Relaxed structures: TiN(001) on Mo2C(101) (ζ-Fe2N structure)

The metal film is strained to fit the substrate, and the learned potential PET-MAD placed it. DFT then relaxed the substrate's upper half and the film's two nearest planes, with the rest of the film rigid.

The substrate's slab alone (24 C and 48 Mo atoms), relaxed in r2SCAN+rVV10:
72
Lattice="0 6.0399 0 -14.0395 0 0 0 0 28.4964" pbc="T T F"
C -11.748 2.273 5.515
C -4.729 2.273 5.515
Mo -13.114 3.778 5.5
Mo -6.095 3.778 5.5
C -11.745 5.299 5.513
C -4.725 5.299 5.513
C -8.303 0.702 5.688
C -1.283 0.702 5.688
Mo -13.255 0.759 5.655
Mo -6.236 0.759 5.655
Mo -10.371 0.756 6.053
Mo -3.352 0.756 6.053
Mo -10.419 3.776 6.266
Mo -3.399 3.776 6.266
Mo -8.244 2.311 7.119
Mo -1.224 2.311 7.119
Mo -8.212 5.34 7.238
Mo -1.192 5.34 7.238
C -13.79 3.784 7.381
C -6.771 3.784 7.381
Mo -12.329 2.242 7.677
Mo -5.309 2.242 7.677
Mo -12.323 5.309 7.677
Mo -5.303 5.309 7.677
Mo -10.096 0.716 8.804
Mo -3.076 0.716 8.804
Mo -10.127 3.813 8.815
Mo -3.107 3.813 8.815
C -12.168 0.739 9.147
C -5.149 0.739 9.147
C -8.659 2.281 9.147
C -1.639 2.281 9.147
Mo -7.227 0.736 9.407
Mo -0.207 0.736 9.407
Mo -7.194 3.756 9.443
Mo -0.174 3.756 9.443
Mo -12.048 2.297 10.595
Mo -5.028 2.297 10.595
Mo -11.993 5.329 10.619
Mo -4.974 5.329 10.619
C -10.594 3.776 10.936
C -3.574 3.776 10.936
C -7.062 5.282 10.872
C -0.042 5.282 10.872
Mo -9.135 5.294 11.14
Mo -2.115 5.294 11.14
Mo -9.164 2.252 11.163
Mo -2.144 2.252 11.163
Mo -13.944 0.692 12.394
Mo -6.925 0.692 12.394
Mo -13.979 3.797 12.398
Mo -6.96 3.797 12.398
C -8.999 0.715 12.646
C -1.979 0.715 12.646
C -12.528 2.264 12.639
C -5.508 2.264 12.639
Mo -11.059 0.737 12.88
Mo -4.039 0.737 12.88
Mo -11.03 3.712 12.981
Mo -4.011 3.712 12.981
Mo -8.764 2.446 13.834
Mo -1.744 2.446 13.834
Mo -8.945 5.199 14.031
Mo -1.925 5.199 14.031
Mo -12.95 5.332 14.387
C -10.928 5.324 14.413
Mo -5.931 5.332 14.387
C -3.908 5.324 14.413
Mo -13.183 2.263 14.516
Mo -6.163 2.263 14.516
C -7.424 3.877 14.704
C -0.405 3.877 14.704

The strained film alone (40 N and 40 Ti atoms), relaxed in r2SCAN+rVV10:
80
Lattice="0 6.0399 0 -14.0395 0 0 0 0 28.4964" pbc="T T F"
N -12.211 0.827 16.819
N -9.403 0.827 16.819
N -6.595 0.827 16.819
N -3.787 0.827 16.819
N -0.979 0.827 16.819
N -12.211 3.847 16.819
N -9.403 3.847 16.819
N -6.595 3.847 16.819
N -3.787 3.847 16.819
N -0.979 3.847 16.819
Ti -13.615 2.337 16.986
Ti -10.807 2.337 16.986
Ti -7.999 2.337 16.986
Ti -5.191 2.337 16.986
Ti -2.383 2.337 16.986
Ti -13.615 5.357 16.986
Ti -10.807 5.357 16.986
Ti -7.999 5.357 16.986
Ti -5.191 5.357 16.986
Ti -2.383 5.357 16.986
Ti -12.211 0.828 19.012
Ti -9.403 0.828 19.012
Ti -6.595 0.828 19.012
Ti -3.787 0.828 19.012
Ti -0.98 0.828 19.012
N -13.615 2.338 19.004
N -10.807 2.338 19.004
N -7.999 2.338 19.004
N -5.191 2.338 19.004
N -2.384 2.338 19.004
Ti -12.211 3.848 19.012
Ti -9.403 3.848 19.012
Ti -6.595 3.848 19.012
Ti -3.787 3.848 19.012
Ti -0.98 3.848 19.012
N -13.615 5.357 19.004
N -10.807 5.357 19.004
N -7.999 5.357 19.004
N -5.191 5.357 19.004
N -2.384 5.357 19.004
N -12.211 0.827 21.152
N -9.403 0.827 21.152
N -6.596 0.827 21.152
N -3.788 0.827 21.152
N -0.98 0.827 21.152
Ti -13.615 2.337 21.152
Ti -10.807 2.337 21.152
Ti -8 2.337 21.152
Ti -5.192 2.337 21.152
Ti -2.384 2.337 21.152
N -12.211 3.847 21.152
N -9.403 3.847 21.152
N -6.596 3.847 21.152
N -3.788 3.847 21.152
N -0.98 3.847 21.152
Ti -13.615 5.357 21.152
Ti -10.807 5.357 21.152
Ti -8 5.357 21.152
Ti -5.192 5.357 21.152
Ti -2.384 5.357 21.152
Ti -12.211 0.827 23.265
Ti -9.403 0.827 23.265
Ti -6.596 0.827 23.265
Ti -3.788 0.827 23.265
Ti -0.98 0.827 23.265
N -13.615 2.337 23.265
N -10.807 2.337 23.265
N -8 2.337 23.265
N -5.192 2.337 23.265
N -2.384 2.337 23.265
Ti -12.211 3.847 23.265
Ti -9.403 3.847 23.265
Ti -6.596 3.847 23.265
Ti -3.788 3.847 23.265
Ti -0.98 3.847 23.265
N -13.615 5.357 23.265
N -10.807 5.357 23.265
N -8 5.357 23.265
N -5.192 5.357 23.265
N -2.384 5.357 23.265
